Relaxed point defects in WSi2 (I4/mmm)

Each is one defect in a periodic cell, named by the atoms that it adds and removes. Nearby atoms may have rearranged, and its site needn't be the most stable one. Unless it was free, the lattice is the bulk crystal's, which may come from another functional.

One interstitial C atom (CSi54W27), relaxed in PBEsol with the lattice free:
82
Lattice="0 9.6216 -0.0348 4.813 4.7685 11.7675 19.2521 -0.0846 23.5698" pbc="T T T"
W 1.616 1.586 3.924
W 1.617 4.792 3.923
W 1.617 8.003 3.9
Si 3.219 3.195 5.223
Si 3.219 6.385 5.213
Si 3.219 9.595 5.201
Si 4.818 7.982 6.548
Si 4.82 1.58 6.567
Si 4.82 4.773 6.557
W 3.219 6.394 7.835
W 3.219 9.6 7.83
W 6.421 9.597 7.834
W 3.219 3.173 7.851
W 6.422 3.173 7.856
W 6.416 6.371 7.859
Si 4.826 4.783 9.139
Si 4.822 7.995 9.13
Si 4.819 11.203 9.128
Si 6.428 3.174 10.478
Si 6.437 6.388 10.453
Si 6.424 9.602 10.455
W 4.856 4.816 11.728
W 4.832 8.006 11.748
W 8.032 8 11.75
W 8.032 1.56 11.78
W 8.032 4.773 11.775
Si 6.448 6.415 13.028
Si 9.616 6.415 13.028
Si 6.439 12.769 13.024
Si 9.626 3.147 13.059
Si 6.421 9.589 13.058
Si 9.643 9.589 13.058
Si 11.043 4.803 14.303
Si 11.261 1.55 14.438
Si 8.032 4.757 14.396
Si 8.032 7.974 14.393
Si 11.24 7.955 14.391
Si 8.032 11.165 14.382
W 9.635 3.15 15.702
W 12.845 6.297 15.732
W 9.635 6.355 15.692
W 12.845 9.514 15.699
W 9.634 9.56 15.691
W 12.845 3.01 15.903
Si 11.205 4.722 17.043
Si 11.241 7.933 16.996
Si 11.207 11.124 17.02
Si 12.845 6.338 18.34
Si 12.845 9.539 18.334
Si 12.845 3.12 18.405
W 14.456 4.744 19.636
W 14.455 7.942 19.624
W 14.461 11.139 19.626
Si 16.055 3.142 20.932
Si 12.845 6.344 20.926
Si 16.058 6.35 20.93
Si 12.845 9.545 20.912
Si 16.052 9.551 20.906
Si 12.845 12.76 20.906
Si 17.658 1.539 22.243
Si 14.449 7.942 22.245
Si 17.658 7.973 22.24
Si 14.44 11.157 22.22
Si 14.453 4.749 22.258
Si 17.658 4.747 22.261
W 16.022 9.584 23.496
W 16.045 3.153 23.55
W 16.062 6.351 23.566
W 19.255 6.351 23.566
Si 17.658 11.196 24.736
Si 17.658 7.992 24.814
Si 17.658 4.73 24.862
Si 19.461 9.572 26.07
Si 19.263 3.102 26.193
Si 19.242 6.319 26.206
C 17.658 9.249 26.298
Si 19.296 6.271 28.822
Si 19.298 9.49 28.81
Si 19.263 12.702 28.764
Si 20.871 4.688 30.127
Si 20.872 7.897 30.118
Si 20.87 11.117 30.102
